Relaxed structures: amorphous SiO2/HfO2 with an oxide layer of 50% Sc and 50% Yb

Each slab has the added oxide between SiO2 below and HfO2 above. Learned potentials melted, quenched and relaxed it. DFT then relaxed only its middle, for up to 12 steps.

A slab (Hf24O108Sc4Si24Yb4), relaxed in r2SCAN:
164
Lattice="10.5 0 0 0 10.5 0 0 0 29" pbc="T T F"
O 5.676 0.878 5.242
O 5.989 3.707 5.375
O 4.788 8.552 5.458
O 7.83 5.786 5.65
O 5.156 6.067 6.005
Si 5.959 2.256 6.125
O -0.001 6.681 6.097
O 2.629 6.923 6.137
Si 5.198 10.013 6.062
Si 6.423 5.077 6.151
Si 4.192 7.309 6.364
O 2.158 2.069 6.519
O 1.403 4.589 6.514
Si 8.938 6.659 6.505
O 8.448 8.192 6.498
O 8.978 0.225 6.733
O 7.445 2.252 6.748
O 3.774 10.405 6.731
Si 1.363 6.176 6.837
O 10.113 2.678 7.04
O 6.44 9.789 7.083
O 4.737 2.256 7.225
Si 1.163 3.161 7.201
Si 3.377 1.341 7.315
Si 8.837 1.728 7.345
Si 8.029 9.513 7.291
O 6.666 4.734 7.745
O 8.926 6.031 8.015
O 4.245 7.67 7.962
O 1.363 6.406 8.465
O 6.693 7.176 8.586
Si 7.486 5.762 8.699
O 2.813 1.052 8.812
O 1.645 3.34 8.756
O 8.263 9.516 8.901
O 8.643 1.626 8.953
Si 5.213 7.354 9.203
Si 1.381 4.936 9.357
O 7.963 4.524 9.774
Si 8.219 2.903 10.068
O 2.754 5.105 10.109
O 5.067 6.053 10.152
O 5.221 8.651 10.169
O 0.1 4.994 10.336
Si 2.74 1.072 10.421
Si 8.173 9.59 10.544
O 1.165 1.067 10.655
O 6.9 2.473 10.883
O 9.527 2.567 11.012
O 3.293 10.174 11.047
Si 3.724 5.911 11.067
O 9.616 10.252 11.115
O 3.406 2.339 11.195
O 3.216 7.453 11.292
O 8.299 8.145 11.295
O 7.031 10.469 11.267
Si 4.15 8.85 11.377
Si 10.313 1.225 11.473
Si 0.267 4.807 11.979
Yb 10.466 8.189 12.038
Si 6.853 1.387 12.121
O 1.45 3.711 12.127
Si 3.022 3.455 12.326
O 3.907 4.857 12.271
O 0.88 6.277 12.388
O 5.406 1.424 12.821
O 4.719 8.785 12.871
O 9.591 4.458 12.989
O 0.159 1.275 13.052
O 8.004 1.665 13.193
Sc 7.525 7.564 13.389
O 1.326 8.899 13.504
O 9.466 7.475 13.674
O 3.205 3.036 13.873
O 6.872 5.823 14.01
Yb 9.397 2.78 14.302
Sc 3.322 8.508 14.297
Sc 1.04 0.199 14.489
Hf 4.474 1.491 14.531
Hf 0.656 6.523 14.547
O 2.679 6.624 14.591
O 3.007 0.155 14.703
O 7.161 8.791 14.847
O 0.862 4.744 15.303
O 5.774 0.464 15.559
Yb 3.027 4.666 15.623
O 0.263 1.578 15.718
O 7.816 3.285 15.845
Hf 6.767 5.09 15.768
O 4.706 8.532 15.852
Si 6.103 9.421 15.861
O 4.595 2.886 16.012
O 0.579 7.82 16.046
O 4.906 5.686 16.222
O 8.113 6.294 16.616
O 2.519 6.087 17.449
O 6.589 9.423 17.429
Sc 4.341 7.221 17.457
Yb 0.735 2.268 17.657
O 2.677 3.448 17.702
O 9.672 3.706 17.728
Hf 7.919 2.66 17.829
O 6.281 4.075 17.827
O 2.707 8.654 17.806
Hf 1.072 7.531 17.872
Hf 4.64 2.57 17.985
Si 8.004 7.178 17.976
O 9.316 8.215 18.072
O 9.067 1.063 18.243
O 6.356 7.104 18.292
O 3.959 0.78 18.518
O 6.357 1.541 18.567
O 1.024 0.547 18.818
Hf 2.611 4.886 19.176
O 0.784 6.027 19.217
Hf 9.675 9.948 19.229
Hf 6.078 10.131 19.18
O 4.301 6.078 19.284
O 8.249 6.146 19.271
Hf 2.676 9.98 19.268
Hf 9.757 4.753 19.385
Hf 6.156 5.315 19.384
O 4.416 3.625 19.733
O 0.881 8.751 19.724
O 0.942 3.552 19.782
O 7.965 3.61 19.756
O 4.495 9.013 19.785
O 7.831 9.31 19.829
O 2.668 4.844 21.398
O 6.165 4.847 21.398
O 9.659 4.848 21.398
O 2.667 10.094 21.399
O 6.167 10.098 21.399
O 9.659 10.099 21.4
O 2.671 2.318 21.59
O 6.172 2.321 21.595
O 9.671 2.323 21.596
O 2.672 7.569 21.591
O 6.172 7.572 21.596
O 9.67 7.573 21.596
Hf 0.921 3.435 21.882
Hf 4.421 3.436 21.882
Hf 7.92 3.438 21.885
Hf 0.922 8.685 21.883
Hf 4.422 8.685 21.884
Hf 7.92 8.688 21.887
Hf 2.671 0.849 22.982
Hf 6.171 0.85 22.985
Hf 9.67 0.852 22.985
Hf 2.672 6.098 22.981
Hf 6.171 6.099 22.984
Hf 9.67 6.101 22.983
O 0.924 1.997 23.409
O 4.419 1.997 23.409
O 7.922 2.001 23.411
O 0.918 4.806 23.35
O 4.421 4.805 23.354
O 7.916 4.808 23.357
O 0.924 7.247 23.408
O 4.421 7.247 23.41
O 7.922 7.25 23.411
O 0.918 10.056 23.352
O 4.422 10.056 23.355
O 7.916 10.059 23.359

A slab (Hf24O108Sc4Si24Yb4), relaxed in r2SCAN:
164
Lattice="10.5 0 0 0 10.5 0 0 0 29" pbc="T T F"
O 1.223 1.496 5.395
O 0.797 4.043 5.388
O 8.543 4.627 5.364
O 10.306 6.548 5.386
O 5.775 4.204 5.625
O 3.434 2.932 5.679
O 0.224 9.252 5.724
Si 10.056 5 5.868
Si 1.808 2.898 6.004
Si 1.114 0.074 6.176
Si 7.151 4.893 6.188
O 6.842 6.506 6.22
O 2.092 7.518 6.216
O 2.669 10.062 6.229
Si 0.482 7.724 6.268
O 4.549 8.046 6.526
Si 4.738 3.371 6.582
Si 3.081 8.616 6.864
Si 5.918 7.465 7.157
O 5.706 2.26 7.352
O 0.391 0.531 7.544
O 10.038 4.964 7.499
O 1.788 3.089 7.641
O 7.397 4.171 7.635
O 6.677 8.809 7.639
O 8.363 1.619 7.729
O 4.088 4.281 7.778
O 0.072 7.45 7.843
Si 7.131 2.637 8.119
Si 9.507 0.617 8.352
O 5.611 6.534 8.449
O 2.691 8.867 8.429
Si 2.647 4.184 8.514
O 1.87 5.605 8.503
Si 0.286 5.98 8.524
O 8.942 9.605 8.456
Si 7.537 9.067 8.984
O 4.456 0.395 9.245
O 6.606 2.196 9.641
O 7.929 7.66 9.67
Si 3.473 9.622 9.663
O 9.905 1.319 9.793
O 2.847 3.412 9.922
Si 4.926 6.924 9.893
O 10.355 5.74 10.047
O 4.615 8.49 10.048
O 6.917 10.138 9.983
Si 5.792 0.824 10.091
O 3.618 6.097 10.344
O 2.449 9.961 10.81
Si 7.618 6.918 11.043
O 8.114 5.394 11.138
O 5.994 6.644 11.104
Si 10.221 1.888 11.275
O 9.75 3.441 11.42
Si 9.678 5.051 11.355
Si 2.531 3.225 11.49
O 5.37 0.76 11.635
O 1.358 2.043 11.645
Si 2.846 6.143 11.78
O 2.043 4.73 11.936
O 1.707 7.274 11.992
O 9.79 0.754 12.354
O 7.893 7.781 12.36
O 3.736 2.856 12.456
Yb 1.458 10.278 12.61
O 10.112 5.882 12.68
O 3.923 6.53 12.926
O 10.383 8.708 12.853
Si 5.139 0.141 13.121
Si 0.468 7.214 13.085
Sc 8.494 9.669 13.337
Yb 6.05 7.029 13.396
O 6.204 9.424 13.398
O 3.584 10.263 13.511
O 5.854 4.812 13.992
O 5.483 1.436 14.069
Hf 4.506 3.261 14.267
O 1.068 6.982 14.6
O 1.199 0.088 14.78
O 2.964 4.51 14.82
O 8.116 0.886 14.95
Sc 3.149 6.569 14.859
O 9.076 9.001 15.134
O 7.715 6.724 15.155
O 5.11 6.927 15.274
Hf 3.011 0.059 15.643
O 3.225 2.119 15.6
Yb 10.02 0.691 15.922
Hf 6.581 5.092 15.895
O 3.081 8.45 15.883
Hf 6.463 1.213 15.975
O 5.81 3.166 15.981
Si 8.307 7.944 16.095
O 5.043 10.203 16.094
O 0.45 2.542 16.511
Hf 2.072 3.667 16.45
O 8.246 4.348 16.557
Hf 5.028 8.241 16.715
Sc 0.966 7.071 16.76
O 7.017 8.658 16.799
O 2.852 6.061 16.893
O 0.588 5.117 17.196
O 9.451 7.474 17.228
O 6.022 6.145 17.512
O 2.744 0.003 17.646
O 6.926 0.896 17.824
O 10.089 10.25 17.828
O 3.326 3.778 18.047
Hf 9.422 4.337 18.025
O 4.265 7.898 18.606
O 1.599 7.677 18.713
O 9.103 2.614 18.782
Hf 3.13 6.104 18.85
Yb 9.788 8.556 19.216
Hf 2.958 9.454 19.203
Sc 6.738 10.083 19.197
Hf 10.175 1.124 19.312
O 7.58 8.096 19.32
O 1.321 2.241 19.366
Hf 6.687 6.363 19.371
O 8.34 5.3 19.538
Hf 2.859 3.124 19.794
O 4.747 10.266 19.846
O 1.816 4.909 19.877
O 4.818 5.371 19.868
O 8.627 10.365 19.94
O 1.188 10.11 19.951
O 3.128 1.329 21.488
O 6.633 1.329 21.489
O 10.121 1.333 21.494
O 3.137 6.584 21.494
O 6.632 6.582 21.497
O 10.131 6.585 21.502
O 3.132 4.056 21.679
O 6.631 4.054 21.688
O 10.128 4.059 21.692
O 3.127 9.304 21.688
O 6.631 9.301 21.69
O 10.126 9.304 21.694
Hf 1.382 5.175 21.978
Hf 4.881 5.173 21.976
Hf 8.379 5.174 21.984
Hf 1.377 10.421 21.977
Hf 4.88 10.418 21.971
Hf 8.377 10.421 21.978
Hf 3.13 2.586 23.07
Hf 6.628 2.582 23.075
Hf 10.127 2.586 23.078
Hf 3.13 7.835 23.081
Hf 6.629 7.834 23.084
Hf 10.128 7.837 23.088
O 1.377 1.294 23.445
O 4.88 1.29 23.44
O 8.375 1.291 23.451
O 1.382 3.734 23.5
O 4.876 3.732 23.501
O 8.377 3.733 23.508
O 1.387 6.543 23.453
O 4.88 6.54 23.454
O 8.378 6.542 23.46
O 1.379 8.986 23.508
O 4.879 8.983 23.504
O 8.377 8.985 23.512

A slab (Hf24O108Sc4Si24Yb4), relaxed in r2SCAN:
164
Lattice="10.5 0 0 0 10.5 0 0 0 29" pbc="T T F"
O 4.267 8.167 5.249
O 5.078 5.465 5.303
O 4.216 2.88 5.378
O 3.462 0.288 5.492
O 9.48 2.924 5.689
O 6.843 3.628 5.742
O 1.594 2.156 5.772
Si 5.203 6.975 5.928
O 1.657 8.867 5.888
Si 3.172 1.799 6.049
Si 5.261 3.991 6.003
O 6.788 7.422 6.031
Si 3.259 9.254 6
O 10.28 0.239 6.125
O 8.656 5.58 6.212
Si 0.085 1.847 6.321
Si 8.335 3.964 6.316
O 9.494 8.159 6.261
Si 0.212 9.227 6.612
Si 8.275 7.118 6.693
O 4.516 6.729 7.368
O 4.916 3.97 7.615
O 3.715 9.208 7.57
O 3.427 1.845 7.66
O 0.013 2.103 7.922
O 8.313 3.641 7.897
O 0.502 9.185 8.23
O 8.092 7.309 8.313
Si 3.869 7.798 8.368
Si 4.4 2.756 8.588
Si 9.313 2.744 8.79
O 2.362 7.375 8.796
O 5.733 1.923 8.983
O 8.376 1.519 9.292
Si 1.052 8.2 9.396
O 4.793 8.09 9.685
Si 8.697 7.162 9.797
O 10.328 7.194 9.784
O 3.605 3.135 9.944
Si 6.969 1.837 10.027
O 9.99 3.485 10.028
O 8.091 8.523 10.435
O 8.168 5.801 10.493
O 1.423 9.133 10.658
O 6.699 0.469 10.867
O 7.216 3.229 10.859
O 2.295 1.095 11.142
Si 2.804 2.639 11.274
Si 4.682 8.288 11.278
Si 7.387 9.599 11.376
O 1.574 3.693 11.501
Si 10.482 3.344 11.562
Si 7.806 4.618 11.571
Si 2.171 10.081 11.749
O 3.718 9.487 11.782
O 4.243 6.88 11.948
O 6.085 8.789 12.024
O 9.275 4.232 12.336
O 8.549 10.047 12.391
O 10.396 2.016 12.453
O 3.791 2.689 12.555
O 6.76 5.109 12.639
O 1.607 6.742 12.81
Si 3.149 6.653 13.157
O 1.55 9.971 13.239
Si 8.931 9.784 13.921
O 3.556 5.29 13.95
Si 3.948 2.324 14.124
Sc 9.462 2.453 14.142
O 3.399 7.919 14.218
O 9.505 8.271 14.211
Sc 5.706 5.467 14.276
Yb 5.109 9.202 14.305
O 3.861 0.735 14.405
Yb 1.162 8.036 14.433
O 9.845 0.431 14.573
O 5.282 3.145 14.591
O 6.18 7.343 14.595
O 7.638 1.926 14.72
O 7.484 9.706 14.692
O 2.757 2.941 15.08
Yb 1.536 0.838 15.152
Si 6.699 3.038 15.427
O 7.2 4.554 15.415
Yb 7.966 7.643 15.595
O 0.154 2.601 15.696
Hf 2.821 4.83 15.931
O 1.275 6.242 15.941
O 1.089 9.426 16.074
O 4.535 5.846 16.202
O 5.57 9.699 16.288
Sc 7.384 0.309 16.45
O 6.432 2.244 16.816
O 8.619 9.13 17.131
O 8.768 6.636 17.265
O 1.389 0.998 17.484
O 1.439 4.241 17.471
O 9.202 1.055 17.71
Hf 0.134 5.926 17.65
Hf 0.083 9.812 17.716
Hf 0.127 2.629 17.75
O 3.844 4.234 17.835
O 9.394 4.237 17.889
O 4.119 0.882 18.033
O 3.619 7.89 17.981
Hf 4.986 6.171 18.116
Hf 5 9.517 18.169
O 0.279 7.87 18.342
Sc 5.249 2.735 18.397
O 6.375 4.828 18.536
O 6.346 7.737 18.464
O 6.706 10.493 18.514
Hf 8.343 7.851 18.914
Hf 2.614 0.926 19.34
O 1.402 5.986 19.332
O 1.411 9.767 19.346
O 1.404 2.606 19.433
Hf 2.539 4.284 19.401
Hf 8.05 4.257 19.404
Hf 2.257 7.896 19.448
Hf 8.111 0.967 19.484
O 6.84 2.54 19.571
O 3.916 6.03 19.85
O 8.963 6.112 19.825
O 9.101 9.605 19.774
O 3.89 2.647 19.935
O 9.323 2.602 19.872
O 3.873 9.597 19.918
O 2.725 0.853 21.506
O 7.975 0.85 21.506
O 2.725 4.351 21.507
O 7.972 4.352 21.507
O 7.975 7.848 21.505
O 2.725 7.852 21.505
O 0.005 0.849 21.705
O 5.253 0.852 21.706
O 0.003 4.347 21.706
O 5.253 4.355 21.706
O 0.003 7.85 21.703
O 5.254 7.853 21.704
Hf 4.142 2.603 21.99
Hf 9.392 2.598 21.991
Hf 4.141 6.104 21.991
Hf 9.392 6.099 21.99
Hf 4.142 9.601 21.99
Hf 9.393 9.6 21.99
Hf 1.481 0.848 23.093
Hf 6.728 0.851 23.093
Hf 1.479 4.347 23.093
Hf 6.727 4.352 23.094
Hf 1.478 7.848 23.092
Hf 6.73 7.851 23.092
O 0.335 2.597 23.518
O 2.776 2.599 23.463
O 5.582 2.604 23.518
O 8.023 2.6 23.462
O 0.336 6.098 23.515
O 2.776 6.102 23.464
O 5.585 6.104 23.517
O 8.027 6.103 23.465
O 0.335 9.598 23.517
O 2.776 9.6 23.463
O 5.584 9.601 23.517
O 8.025 9.603 23.462

A slab (Hf24O108Sc4Si24Yb4), relaxed in r2SCAN:
164
Lattice="10.5 0 0 0 10.5 0 0 0 29" pbc="T T F"
O 6.141 0.869 5.235
O 5.346 5.989 5.413
O 4.824 8.987 5.356
O 8.602 1.873 5.522
O 6.362 3.542 5.461
O 3.577 0.885 5.855
Si 7.016 2.098 5.862
Si 4.957 0.007 5.963
O 0.947 1.643 5.996
O 10.083 3.88 5.985
O 9.335 6.486 6.046
Si 5.143 7.518 6.023
O 1.465 5.712 6.089
Si 9.977 2.309 6.331
Si 5.979 4.816 6.391
Si 10.425 5.354 6.541
O 6.708 7.78 6.503
O 1.809 9.721 6.647
Si 2.174 0.802 6.676
Si 7.979 6.825 6.921
O 3.753 7.246 6.886
O 7.331 5.355 7.11
Si 2.366 6.455 7.24
O 6.782 2.084 7.474
O 5.356 10.391 7.56
O 5.014 4.557 7.672
O 1.222 7.476 7.785
O 9.706 1.882 7.877
Si 1.21 9.049 7.995
O 10.347 5.186 8.156
O 8.545 7.534 8.241
Si 6.513 0.741 8.331
O 2.41 1.189 8.272
O 10.334 9.829 8.27
O 2.702 5.34 8.367
O 7.905 10.429 8.35
Si 9.359 0.531 8.711
Si 4.13 4.897 8.988
O 2.086 9.444 9.365
O 4.047 3.334 9.557
Si 2.374 0.517 9.733
O 6.038 1.344 9.727
Si 10.156 5.037 9.732
Si 8.42 7.337 9.832
O 8.762 5.766 10.145
O 10.183 3.493 10.166
O 9.286 1.001 10.259
O 4.513 5.73 10.349
O 6.933 7.74 10.347
Si 4.756 2.105 10.378
O 3.72 0.84 10.524
O 1.262 1.308 10.62
O 0.855 5.756 10.552
O 9.477 8.262 10.659
Si 10.361 2.054 10.838
O 5.211 2.692 11.776
Si 4.275 6.058 11.948
Si 6.636 8.096 11.914
Si 1.173 6.048 12.105
O 2.72 6.525 12.175
O 6.342 9.659 12.162
O 5.329 7.232 12.339
Si 9.533 8.226 12.312
O 10.156 2.348 12.437
O 0.177 7.142 12.726
O 8.011 7.676 12.726
O 0.927 4.661 12.978
O 9.874 9.613 12.99
O 4.463 5.02 13.213
Si 10.122 3.747 13.376
Si 6.454 0.053 13.53
O 7.585 1.178 13.471
O 8.721 4.463 13.483
Sc 4.764 2.886 13.622
O 4.962 0.673 13.922
Yb 9.522 0.822 14.059
O 6.773 9.489 14.749
O 10.414 2.987 14.806
O 6.065 3.395 15.083
Sc 4.436 6.005 15.135
O 3.358 2.812 15.248
O 4.674 7.907 15.316
Yb 7.883 4.528 15.416
Sc 4.559 9.953 15.59
Yb 1.545 3.574 16.014
O 9.695 0.44 16.101
O 9.504 5.708 16.147
O 6.307 5.927 16.068
O 2.791 5.417 16.208
Yb 6.714 8.037 16.185
O 2.935 0.02 16.528
O 5.858 0.799 16.527
Sc 4.927 2.553 16.463
O 5.534 9.068 17.697
O 1.01 2.043 17.809
O 4.799 4.096 17.819
Hf 9.638 0.763 17.939
O 7.89 4.485 17.852
O 0.895 4.559 17.88
Hf 9.669 5.848 18.027
O 7.822 7.093 18.001
O 7.891 1.872 18.062
O 4.439 6.723 18.14
O 0.974 7.087 18.058
Hf 2.597 5.82 18.185
Hf 2.45 0.578 18.289
Hf 6.198 5.59 18.29
Hf 6.356 0.453 18.43
O 4.346 1.525 18.364
O 8.217 9.86 18.427
O 0.586 10.043 18.716
O 2.942 9.457 19.376
Hf 4.588 8.304 19.469
Hf 4.456 3.106 19.617
Hf 7.981 3.232 19.566
Hf 0.897 3.253 19.553
O 2.756 4.325 19.557
Hf 1.101 8.341 19.595
Hf 7.789 8.329 19.619
O 9.673 4.456 19.684
O 6.221 4.328 19.867
O 9.683 7.436 19.942
O 6.239 1.824 20.045
O 9.747 1.891 19.958
O 6.222 6.982 19.998
O 2.697 7.054 20.028
O 6.137 9.567 20.007
O 2.54 1.854 20.061
O 0.947 3.008 21.685
O 4.44 3.011 21.683
O 7.948 3.008 21.682
O 0.945 8.257 21.68
O 4.44 8.26 21.68
O 7.948 8.258 21.678
O 0.95 0.481 21.875
O 4.448 0.485 21.874
O 7.949 0.483 21.876
O 0.951 5.73 21.876
O 4.448 5.734 21.875
O 7.95 5.732 21.87
Hf 2.698 1.602 22.168
Hf 6.2 1.6 22.166
Hf 9.7 1.599 22.168
Hf 6.2 6.849 22.162
Hf 9.701 6.849 22.163
Hf 2.698 6.851 22.167
Hf 0.95 4.264 23.269
Hf 4.448 4.267 23.267
Hf 7.95 4.266 23.263
Hf 0.949 9.513 23.265
Hf 4.448 9.516 23.265
Hf 7.949 9.512 23.263
O 2.698 2.975 23.64
O 6.198 2.975 23.634
O 9.699 2.972 23.638
O 2.696 8.224 23.636
O 6.199 8.223 23.63
O 9.698 8.221 23.633
O 2.7 0.166 23.694
O 6.199 0.164 23.693
O 9.7 0.162 23.695
O 2.701 5.417 23.696
O 6.202 5.415 23.69
O 9.698 5.415 23.692

A slab (Hf24O108Sc4Si24Yb4), relaxed in r2SCAN:
164
Lattice="10.5 0 0 0 10.5 0 0 0 29" pbc="T T F"
O 1.266 4.502 5.297
O 0.423 7.21 5.406
O 9.204 5.132 5.474
O 2.024 1.841 5.623
O 6.231 4.824 5.662
O 7.524 7.031 5.731
O 1.295 9.807 5.691
O 9.134 9.117 5.846
O 6.347 9.361 5.812
Si 0.225 5.643 5.862
O 3.734 3.728 6.006
Si 2.143 3.384 6.126
Si 7.704 5.474 6.069
Si 0.193 8.676 6.131
O 3.873 10.435 6.215
Si 7.675 8.526 6.293
Si 2.305 0.413 6.356
Si 4.957 4.532 6.691
Si 5.14 9.681 6.888
O 4.251 5.845 7.329
O 0.579 5.734 7.456
O 7.866 5.01 7.617
O 4.654 8.32 7.627
O 1.551 3.405 7.668
O 0.396 8.59 7.722
O 2.048 0.667 7.94
O 5.615 3.677 7.908
O 7.579 8.41 7.918
O 5.914 10.472 8.089
O 7.849 2.363 8.357
Si 7.139 3.821 8.437
Si 4.088 7.032 8.417
Si 1.022 4.642 8.58
O 2.556 7.418 8.767
Si 7.001 9.549 8.912
Si 1.189 8.236 9.07
O 8.202 0.067 9.345
Si 2.277 0.351 9.498
O 2.403 4.927 9.47
O 3.88 0.207 9.724
O 10.404 4.653 9.749
Si 7.743 1.536 9.801
O 3.97 2.804 9.786
O 4.761 6.893 9.855
O 1.519 9.518 9.939
O 6.885 4.329 9.952
O 0.244 7.298 9.95
O 6.198 1.436 10.347
O 6.742 8.759 10.311
O 1.681 1.425 10.547
Si 4.618 1.456 10.459
Si 3.272 4.061 10.507
O 8.519 6.177 10.633
Si 10.123 6.026 10.67
O 8.548 2.17 11.029
Si 7.353 5.234 11.185
O 4.427 4.846 11.29
Si 4.635 6.441 11.408
O 2.286 3.553 11.739
O 6.324 6.492 11.725
Si 6.98 8.232 11.831
Si 2.376 1.888 11.945
O 3.958 1.471 11.959
O 0.117 5.912 12.183
O 7.65 4.269 12.412
O 3.64 7.035 12.472
Si 8.294 2.733 12.564
O 8.356 8.11 12.621
O 5.828 8.824 12.729
O 9.71 2.916 13.239
O 1.601 1.604 13.268
Yb 0.713 4.25 13.296
O 7.25 1.793 13.351
Yb 9.437 7.257 14.315
Sc 2.981 7.537 14.333
O 5.329 3.15 14.542
O 1.028 7.979 14.732
Si 6.421 1.975 14.78
Yb 6.074 8.867 14.766
O 3.921 9.193 14.772
O 10.25 5.398 14.873
O 2.033 4.046 15.04
O 5.78 0.469 15.145
Sc 1.634 1.899 15.195
O 7.384 7.253 15.375
O 3.983 6.344 15.634
Sc 4.076 4.093 15.665
O 7.432 2.337 15.966
O 0.855 0.254 16.089
O 3.432 1.806 16.06
O 0.202 2.792 16.357
O 9.504 7.924 16.442
Hf 4.047 10.382 16.384
Hf 0.54 4.727 16.514
Hf 0.74 8.853 16.548
O 2.693 8.561 17.043
O 5.326 8.807 17.099
Hf 7.82 6.936 17.3
O 4.701 3.842 17.52
O 9.217 5.396 17.523
O 2.093 5.667 17.519
Hf 4.049 7.047 17.606
O 9.295 0.247 17.741
O 5.928 6.217 17.762
O 5.46 0.756 17.852
Yb 7.637 1.723 17.9
O 2.499 0.437 17.968
Hf 0.48 1.481 17.96
Sc 3.822 2.099 18.427
O 1.856 2.979 18.389
O 9.576 2.693 18.717
O 7.689 8.451 18.661
O 0.541 8.7 18.686
O 7.173 3.405 19.048
Hf 5.648 4.649 19.207
Hf 5.689 9.736 19.177
Hf 2.323 4.646 19.337
O 4.039 8.469 19.275
Hf 9.222 9.597 19.315
Hf 9.017 4.478 19.358
Hf 2.346 9.555 19.363
O 3.916 5.951 19.539
O 7.459 0.311 19.748
O 0.512 0.469 19.809
O 0.432 5.338 19.788
O 7.497 5.783 19.798
O 4.035 0.429 19.885
O 4.024 3.427 19.853
O 2.227 4.543 21.416
O 5.73 4.534 21.419
O 9.227 4.538 21.417
O 2.222 9.789 21.416
O 5.728 9.785 21.421
O 9.218 9.788 21.42
O 2.227 1.813 21.618
O 5.728 1.81 21.625
O 9.225 1.813 21.62
O 2.225 7.065 21.602
O 5.724 7.059 21.61
O 9.222 7.062 21.606
Hf 0.474 0.699 21.906
Hf 3.975 0.699 21.912
Hf 7.476 0.696 21.913
Hf 0.473 5.948 21.894
Hf 3.973 5.946 21.9
Hf 7.474 5.943 21.9
Hf 2.227 3.284 23.002
Hf 5.729 3.281 23.007
Hf 9.229 3.284 23.004
Hf 2.223 8.529 22.995
Hf 5.725 8.526 23
Hf 9.223 8.527 22.998
O 0.478 2.133 23.433
O 3.976 2.132 23.439
O 7.478 2.131 23.441
O 0.476 4.573 23.367
O 3.974 4.572 23.372
O 7.479 4.571 23.375
O 0.475 7.377 23.422
O 3.971 7.377 23.426
O 7.474 7.375 23.427
O 0.47 9.818 23.371
O 3.97 9.817 23.374
O 7.473 9.815 23.38

A slab (Hf24O108Sc4Si24Yb4), relaxed in r2SCAN:
164
Lattice="10.5 0 0 0 10.5 0 0 0 29" pbc="T T F"
O 4.432 2.27 5.31
O 1.666 3.479 5.427
O 6.175 0.134 5.595
O 7.003 2.709 5.728
O 9.395 3.806 5.654
Si 5.783 1.675 6.037
Si 3.135 2.977 6.043
O 8.606 9.774 5.979
O 7.207 5.324 6.27
O 6.801 7.912 6.252
O 0.163 8.031 6.302
Si 0.353 3.848 6.378
Si 7.929 3.869 6.38
Si 7.053 9.508 6.421
O 0.58 0.2 6.535
O 3.737 4.37 6.608
Si 10.016 9.482 6.718
O 2.503 6.864 6.755
O 2.725 1.775 7.048
O 0.433 5.36 6.995
Si 6.63 6.561 7.157
Si 0.928 6.899 7.208
Si 3.577 5.791 7.354
O 5.041 6.431 7.445
Si 1.262 1.297 7.538
O 0.365 2.667 7.525
O 5.627 1.62 7.671
O 8.175 3.65 7.967
O 6.676 9.743 7.994
O 9.646 9.429 8.286
O 7.392 6.573 8.601
Si 6.426 0.661 8.729
O 2.892 5.455 8.785
O 0.65 7.372 8.763
O 1.536 0.612 8.967
O 7.923 1.244 8.992
Si 7.836 2.851 9.333
Si 10.217 8.492 9.471
O 6.314 2.871 10.02
O 5.619 0.405 10.109
Si 7.609 7.092 10.139
O 9.08 7.762 10.283
Si 3.026 5.419 10.416
Si 1.189 0.429 10.521
O 8.723 3.433 10.539
O 0.401 9.428 10.654
O 6.584 8.129 10.755
O 4.465 4.796 10.961
O 3.131 6.976 11.008
Si 5.78 1.724 11.081
O 1.81 4.623 11.055
O 7.778 5.798 11.085
O 2.589 0.135 11.182
O 0.362 1.536 11.307
Si 8.211 4.416 11.766
O 4.469 2.027 11.953
O 6.787 1.202 12.264
Yb 0.739 3.386 12.287
Si 3.939 7.556 12.266
O 4.322 9.119 12.262
Yb 6.538 9.458 12.334
O 6.697 4.076 12.432
Si 5.234 4.902 12.387
O 5.278 6.555 12.679
O 9.377 4.283 12.829
Hf 3.301 0.443 12.953
Sc 0.178 8.995 12.973
O 8.487 9.001 13.213
O 0.618 7.209 13.286
O 2.284 2.202 13.548
O 4.625 4.223 13.712
O 3.228 7.232 13.72
Sc 5.669 2.422 13.768
O 1.858 9.968 13.924
O 5.87 8.662 14.259
O 4.758 0.715 14.369
O 1.55 4.473 14.407
Hf 1.587 6.421 14.77
Si 8.566 9.33 14.812
O 8.014 0.401 14.933
Si 2.126 3.029 14.957
Hf 4.966 7.079 14.975
O 10.164 9.385 14.984
O 6.767 2.409 15.524
O 6.377 5.827 15.616
O 0.842 2.261 15.652
Yb 1.092 0.111 15.847
Yb 5.877 10.187 15.893
O 3.365 2.952 15.97
O 7.788 8.576 16.003
O 3.198 6.631 16.12
Si 8.185 1.447 16.231
O 0.396 7.096 16.197
O 8.844 2.961 16.48
Hf 7.059 4.195 16.514
O 5.051 8.32 16.664
O 9.671 0.688 17.022
O 7.36 0.642 17.396
Sc 7.104 7.356 17.474
O 1.461 9.214 17.512
O 4.761 0.531 17.586
O 8.188 5.499 17.586
Si 0.477 7.85 17.616
Hf 0.081 2.505 17.659
Sc 3.772 2.288 17.798
O 1.049 4.188 17.828
O 1.845 1.317 17.882
O 5.853 3.603 17.959
Hf 3.672 7.405 17.963
O 5.34 6.335 18.091
O 9.598 8.373 18.317
O 1.633 6.954 18.432
O 6.881 8.909 18.796
Hf 8.594 10.242 18.872
O 9.295 3.037 19.088
O 3.43 3.769 19.163
O 3.626 8.991 19.16
Hf 5.354 10.211 19.329
Hf 1.938 10.34 19.283
Hf 5.175 4.855 19.391
Hf 8.816 4.868 19.413
Hf 1.811 5.104 19.36
O 10.486 0.442 19.677
O 3.553 6.17 19.814
O 7.033 0.723 19.896
O 3.567 0.918 19.872
O 7.018 5.667 19.93
O 10.461 5.808 19.906
O 1.754 4.764 21.483
O 5.253 4.766 21.481
O 8.762 4.765 21.482
O 1.755 10.014 21.482
O 5.256 10.018 21.481
O 8.762 10.014 21.482
O 1.754 2.042 21.678
O 5.251 2.045 21.675
O 8.752 2.042 21.68
O 1.751 7.292 21.681
O 5.251 7.293 21.678
O 8.748 7.291 21.68
Hf 0.003 0.929 21.965
Hf 3.502 0.93 21.965
Hf 7.001 0.932 21.966
Hf 0 6.179 21.968
Hf 3.5 6.181 21.967
Hf 6.999 6.181 21.968
Hf 1.754 3.515 23.067
Hf 5.252 3.516 23.065
Hf 8.755 3.516 23.066
Hf 1.752 8.766 23.067
Hf 5.252 8.767 23.067
Hf 8.752 8.765 23.067
O 0.004 4.81 23.442
O 3.502 4.812 23.44
O 7.003 4.81 23.437
O 0.004 10.059 23.44
O 3.501 10.061 23.438
O 7.003 10.061 23.436
O 0.003 2.369 23.489
O 3.504 2.37 23.491
O 7 2.371 23.491
O -0.001 7.619 23.492
O 3.502 7.621 23.492
O 6.997 7.62 23.494
